Relaxed point defects in Hf3Ge (P42/n)

Each is one defect in a periodic cell, named by the atoms that it adds and removes. Nearby atoms may have rearranged, and its site needn't be the most stable one. Unless it was free, the lattice is the bulk crystal's, which may come from another functional.

One interstitial N atom (Ge16Hf48N), relaxed in r2SCAN with the lattice free:
65
Lattice="-0.0009 0.0454 10.8755 10.9707 0.0098 5.4369 -0.0125 10.8771 -5.3923" pbc="T T T"
Hf 1.549 7.273 -1.483
Hf 3.913 9.055 -1.473
Hf 0.726 10.541 -1.37
Ge 2.267 4.934 -0.168
Hf 6.677 7.888 -0.144
Hf 1.25 2.387 0.129
Ge 7.776 10.43 0.21
Hf 3.657 7.015 1.218
Hf 1.825 9.343 1.239
Hf 6.235 5.088 1.41
Hf 0.366 6.212 1.377
Hf 5.112 10.167 1.364
Ge 6.011 7.737 2.537
Ge 10.446 8.655 2.538
Hf 3.037 1.195 2.555
Hf 2.436 4.274 2.589
Ge 4.955 3.182 2.911
Hf 8.548 6.623 2.911
Hf 7.933 9.747 2.886
Ge 0.533 2.312 2.97
Hf 1.545 7.308 3.985
Hf 3.915 9.072 3.951
Hf 0.814 10.49 4.016
Hf 5.851 0.764 4.087
Hf 9.114 1.536 4.092
Hf 4.747 5.833 4.06
Hf 7.269 3.915 4.162
Hf 10.55 4.565 4.221
Ge 3.204 0.519 5.231
Ge 2.304 4.973 5.273
Hf 6.676 7.899 5.298
Hf 9.759 8.491 5.298
N 10.144 2.637 5.548
Hf 1.236 2.433 5.583
Hf 4.291 3.055 5.598
Ge 8.67 5.967 5.66
Ge 7.768 10.416 5.651
Hf 3.643 7.037 6.672
Hf 1.819 9.378 6.672
Hf 10.2 0.492 6.793
Hf 6.24 5.102 6.839
Hf 0.394 6.271 6.787
Hf 5.115 10.183 6.805
Hf 6.986 1.838 6.989
Hf 9.316 3.733 7.115
Hf 3.074 1.227 7.99
Hf 2.412 4.287 8.028
Ge 5.985 7.746 7.976
Ge 10.447 8.64 7.971
Ge 0.534 2.29 8.268
Hf 7.911 9.738 8.318
Ge 4.96 3.226 8.366
Hf 8.526 6.667 8.351
Hf 5.856 0.762 9.537
Hf 4.714 5.861 9.51
Hf 9.118 1.593 9.605
Hf 10.631 4.781 9.605
Hf 7.289 3.932 9.709
Ge 3.223 0.519 10.659
Hf 9.763 8.553 10.732
Hf 4.303 3.059 11.039
Ge 8.682 6.018 11.105
Hf 10.24 0.389 12.206
Hf 7.04 1.883 12.348
Hf 9.392 3.685 12.424

One interstitial H atom (Ge16HHf48), relaxed in r2SCAN with the lattice free:
65
Lattice="-0.0009 -0.005 10.8381 10.9448 -0.0015 5.4182 0.0005 10.9285 5.4141" pbc="T T T"
Hf 3.043 1.201 2.56
Ge 0.512 2.278 2.914
Hf 5.849 0.751 4.103
Ge 3.192 0.501 5.232
Ge 2.29 4.958 5.229
Hf 1.205 2.428 5.583
Hf 4.274 3.031 5.595
Hf 3.639 7.024 6.64
Hf 1.838 9.37 6.642
Hf 10.194 0.366 6.811
Hf 6.232 5.088 6.811
Hf 0.371 6.203 6.75
Hf 7.043 1.823 6.941
Hf 9.383 3.631 6.93
Ge 5.983 7.752 7.931
Hf 3.04 1.193 7.981
Hf 2.435 4.259 7.979
Ge 0.511 2.274 8.333
Ge 4.969 3.182 8.349
Hf 8.51 6.658 8.287
Hf 1.57 7.291 9.34
Hf 3.909 9.096 9.332
Hf 4.702 5.857 9.44
Hf 5.83 0.712 9.501
Hf 10.577 4.714 9.515
Hf 0.759 10.55 9.453
Hf 9.119 1.554 9.625
Hf 7.343 3.92 9.57
Ge 2.283 4.95 10.645
Ge 3.184 0.505 10.651
Hf 6.672 7.887 10.683
Hf 9.747 8.49 10.684
Hf 1.181 2.422 11.007
Hf 4.257 3.029 11.013
Ge 8.656 5.958 11.037
Ge 7.758 10.418 11.033
H 6.249 3.341 11.223
Hf 3.638 7.014 12.063
Hf 1.836 9.362 12.054
Hf 10.195 0.367 12.229
Hf 6.212 5.095 12.23
Hf 0.375 6.208 12.17
Hf 5.105 10.177 12.171
Hf 9.401 3.624 12.344
Hf 7.058 1.809 12.383
Hf 2.436 4.261 13.394
Ge 5.983 7.741 13.356
Ge 10.441 8.64 13.354
Hf 8.512 6.652 13.704
Hf 7.909 9.725 13.7
Ge 4.963 3.18 13.773
Hf 1.566 7.295 14.765
Hf 3.915 9.091 14.763
Hf 10.576 4.714 14.931
Hf 4.724 5.835 14.877
Hf 0.749 10.553 14.877
Hf 9.114 1.552 15.046
Hf 7.316 3.901 15.036
Hf 6.677 7.892 16.103
Hf 9.749 8.493 16.102
Ge 7.761 10.422 16.448
Ge 8.664 5.963 16.454
Hf 5.104 10.186 17.584
Ge 10.44 8.641 18.773
Hf 7.91 9.729 19.123

One interstitial B atom (BGe16Hf48), relaxed in r2SCAN with the lattice free:
65
Lattice="-0.0938 0.005 -10.8942 -10.92 0.0044 5.3533 0.04 10.8911 5.4421" pbc="T T T"
Hf -0.795 0.299 -9.401
Hf -5.237 0.675 -6.912
Hf -3.72 3.903 -6.813
Hf -0.427 4.706 -6.801
Hf -1.923 1.531 -6.728
Ge -7.855 0.474 -5.741
Hf -1.273 8.453 -5.599
Hf -6.818 3.031 -5.417
Ge -2.345 5.907 -5.278
Hf -4.226 1.912 -4.367
Hf -4.815 5.063 -4.166
Hf -0.93 0.418 -3.996
Hf -1.719 3.536 -3.859
Hf -7.94 1.16 -2.977
Hf -8.579 4.269 -2.97
Ge -5.023 7.685 -3.006
Ge -0.559 8.554 -2.91
B -2.929 1.449 -2.64
Ge -10.458 2.254 -2.565
Ge -6.065 3.166 -2.637
Hf -2.497 6.553 -2.597
Hf -3.097 9.63 -2.628
Hf -9.447 7.255 -1.613
Hf -7.088 9.035 -1.611
Hf -6.271 5.79 -1.477
Hf -5.039 0.797 -1.436
Hf -3.653 3.763 -1.368
Hf -0.391 4.678 -1.32
Hf -1.622 1.588 -0.85
Ge -7.77 0.507 -0.282
Ge -8.697 4.917 -0.278
Hf -4.309 7.829 -0.237
Hf -1.246 8.474 -0.158
Hf -9.833 2.403 0.122
Hf -6.674 3.01 0.053
Ge -3.251 10.367 0.113
Ge -2.311 5.918 0.161
Hf -7.315 6.979 1.149
Hf -10.614 6.152 1.24
Hf -9.128 9.313 1.17
Hf -5.929 10.068 1.185
Hf -4.744 5.057 1.316
Hf -3.925 1.818 1.481
Hf -1.567 3.633 1.582
Ge -4.96 7.721 2.45
Hf -7.909 1.175 2.477
Hf -8.521 4.246 2.483
Ge -0.538 8.639 2.528
Ge -6.003 3.164 2.822
Hf -2.44 6.615 2.845
Hf -3.059 9.77 2.837
Ge -10.43 2.247 2.869
Hf -9.389 7.252 3.825
Hf -7.036 9.063 3.84
Hf -6.238 5.822 3.962
Hf -10.169 10.476 3.979
Ge -8.673 4.952 5.167
Hf -4.245 7.854 5.207
Hf -9.721 2.403 5.556
Ge -3.154 10.36 5.628
Hf -7.289 6.987 6.588
Hf -9.1 9.33 6.582
Hf -10.57 6.203 6.701
Hf -5.814 10.128 6.677
Hf -10.123 10.474 9.428

One interstitial He atom (Ge16HeHf48), relaxed in r2SCAN with the lattice free:
65
Lattice="-0.0179 0.0044 -10.8509 -10.9458 -0.0032 5.4074 -0.0079 10.9483 -5.4299" pbc="T T T"
Ge -0.535 8.707 -13.777
Hf -3.081 9.768 -13.439
Hf -0.392 4.761 -12.202
Hf -4.312 7.921 -11.026
Hf -1.231 8.536 -11.033
Ge -2.307 6.006 -10.68
Ge -3.233 10.454 -10.683
Hf -9.264 9.251 -9.922
Hf -7.332 7.073 -9.666
Hf -0.841 0.433 -9.514
Hf -4.741 5.108 -9.493
Hf -5.871 10.208 -9.54
Hf -3.923 1.845 -9.364
Hf -1.595 3.665 -9.377
Ge -4.982 7.764 -8.356
Ge -0.538 8.688 -8.369
Hf -8.533 4.3 -8.332
He -8.81 10.472 -8.223
Ge -6.004 3.194 -7.977
Hf -2.447 6.687 -8.006
Hf -3.073 9.764 -8.012
Hf -9.409 7.327 -6.941
Hf -5.143 0.752 -6.773
Hf -0.38 4.748 -6.782
Hf -6.222 5.845 -6.833
Hf -6.963 9.039 -6.794
Hf -10.342 10.648 -6.789
Hf -1.876 1.567 -6.677
Hf -3.65 3.932 -6.677
Ge -8.678 4.982 -5.657
Ge -7.803 0.519 -5.616
Hf -4.288 7.92 -5.596
Hf -1.206 8.543 -5.616
Hf -9.775 2.456 -5.319
Hf -6.686 3.056 -5.302
Ge -2.286 6.002 -5.258
Ge -3.225 10.46 -5.264
Hf -7.313 7.065 -4.256
Hf -9.17 9.389 -4.325
Hf -0.79 0.402 -4.07
Hf -4.714 5.118 -4.075
Hf -10.594 6.248 -4.147
Hf -5.889 10.189 -4.122
Hf -3.932 1.842 -3.945
Hf -1.59 3.673 -3.931
Hf -7.859 1.357 -2.888
Hf -8.532 4.304 -2.901
Ge -4.984 7.774 -2.926
Ge -10.467 2.296 -2.574
Hf -2.448 6.692 -2.585
Ge -5.962 3.242 -2.542
Hf -9.415 7.318 -1.534
Hf -7.052 9.107 -1.482
Hf -10.238 10.61 -1.453
Hf -5.158 0.728 -1.363
Hf -6.216 5.858 -1.404
Hf -1.864 1.585 -1.258
Hf -3.637 3.951 -1.249
Ge -7.789 0.511 -0.232
Ge -8.663 4.984 -0.227
Hf -9.766 2.459 0.111
Hf -6.687 3.042 0.122
Hf -10.574 6.258 1.28
Hf -7.931 1.213 2.536
Ge -10.459 2.315 2.857

One interstitial F atom (FGe16Hf48), relaxed in r2SCAN with the lattice free:
65
Lattice="-0.0061 -0.0367 -10.8556 -10.9692 0.0317 5.4217 -0.0164 10.9189 -5.3909" pbc="T T T"
Ge -0.523 8.609 -13.725
Hf -3.059 9.696 -13.392
Hf -0.355 4.691 -12.124
Hf -4.292 7.856 -10.983
Hf -1.219 8.467 -10.97
Ge -2.291 5.937 -10.616
Ge -3.206 10.404 -10.638
Hf -7.327 6.999 -9.614
Hf -9.151 9.321 -9.618
Hf -0.769 0.334 -9.488
Hf -5.87 10.144 -9.493
Hf -3.917 1.783 -9.352
Hf -4.735 5.057 -9.432
Hf -1.581 3.62 -9.262
Hf -8.534 4.24 -8.27
Ge -4.971 7.712 -8.312
Ge -0.523 8.617 -8.298
Hf -2.438 6.617 -7.951
Hf -3.044 9.716 -7.971
Ge -6.018 3.142 -7.934
Hf -9.416 7.292 -6.88
Hf -7.041 9.052 -6.895
Hf -5.126 0.705 -6.763
Hf -1.909 1.478 -6.799
Hf -6.23 5.808 -6.787
Hf -10.241 10.55 -6.776
Hf -3.716 3.884 -6.661
Hf -0.352 4.697 -6.723
Ge -7.778 0.475 -5.618
Ge -8.672 4.944 -5.584
Hf -4.294 7.879 -5.557
Hf -1.213 8.478 -5.543
F -0.741 2.903 -5.372
Hf -9.753 2.403 -5.291
Hf -6.686 3.01 -5.257
Ge -2.294 5.949 -5.204
Ge -3.2 10.408 -5.215
Hf -7.319 7.014 -4.188
Hf -9.148 9.351 -4.178
Hf -0.737 0.344 -4.051
Hf -10.596 6.212 -4.053
Hf -5.854 10.155 -4.055
Hf -4.725 5.069 -4.003
Hf -3.957 1.816 -3.909
Hf -1.753 3.758 -3.637
Hf -7.914 1.173 -2.863
Ge -4.978 7.726 -2.879
Hf -8.542 4.252 -2.826
Ge -10.445 2.264 -2.57
Ge -6.007 3.17 -2.5
Hf -2.439 6.639 -2.507
Hf -9.418 7.303 -1.47
Hf -7.057 9.082 -1.461
Hf -6.251 5.828 -1.354
Hf -10.234 10.564 -1.365
Hf -5.107 0.709 -1.338
Hf -1.849 1.555 -1.273
Hf -3.67 3.907 -1.172
Ge -7.728 0.454 -0.2
Ge -8.7 4.959 -0.146
Hf -9.612 2.361 0.12
Hf -6.659 3.024 0.17
Hf -10.575 6.278 1.388
Hf -7.921 1.187 2.561
Ge -10.447 2.306 2.902
